Relaxed crystal structures

Sc2NBr2 (P-3m1), relaxed in r2SCAN+rVV10:
{"group": "P-3m1", "cell": {"a": 3.428, "c": 9.273}, "sites": [["N", "1a", 0, 0, 0], ["Sc", "2d", "1/3", "2/3", 0.1254], ["Br", "2d", "2/3", "1/3", 0.323]]}

RbScBrCl2 (Cmcm), relaxed in r2SCAN+rVV10:
{"group": "Cmcm", "cell": {"a": 7.231, "b": 12.981, "c": 5.906}, "sites": [["Rb", "4c", 0, 0.34, 0.75], ["Sc", "4a", 0, 0, 0], ["Br", "4c", 0, 0.1776, 0.25], ["Cl", "8g", 0.253, 0.9208, 0.25]]}

KScBrCl2 (Cmcm), relaxed in r2SCAN+rVV10:
{"group": "Cmcm", "cell": {"a": 7.127, "b": 12.903, "c": 5.873}, "sites": [["K", "4c", 0, 0.3449, 0.75], ["Sc", "4a", 0, 0, 0], ["Br", "4c", 0, 0.1793, 0.25], ["Cl", "8g", 0.258, 0.9217, 0.25]]}

RbScBrCl2 (Cmcm), relaxed in PBE:
{"group": "Cmcm", "cell": {"a": 7.463, "b": 13.477, "c": 6.026}, "sites": [["Rb", "4c", 0, 0.3417, 0.75], ["Sc", "4a", 0, 0, 0], ["Br", "4c", 0, 0.1725, 0.25], ["Cl", "8g", 0.2457, 0.9238, 0.25]]}

ScCBr (C2/m), relaxed in r2SCAN+rVV10:
{"group": "C2/m", "cell": {"a": 6.56, "b": 3.552, "c": 9.628, "beta": 98.95}, "sites": [["Sc", "4i", 0.4081, 0, 0.1428], ["C", "4i", 0.0918, 0, 0.0397], ["Br", "4i", 0.7973, 0, 0.3308]]}

ScSiBr (P-3m1), relaxed in PBE:
{"group": "P-3m1", "cell": {"a": 3.922, "c": 11.13}, "sites": [["Sc", "2c", 0, 0, 0.1592], ["Si", "2d", "1/3", "2/3", 0.0132], ["Br", "2d", "2/3", "1/3", 0.313]]}

CsScBrCl2 (Cmcm), relaxed in r2SCAN+rVV10:
{"group": "Cmcm", "cell": {"a": 7.432, "b": 13.156, "c": 5.973}, "sites": [["Cs", "4c", 0, 0.3387, 0.75], ["Sc", "4a", 0, 0, 0], ["Br", "4c", 0, 0.1742, 0.25], ["Cl", "8g", 0.245, 0.9209, 0.25]]}
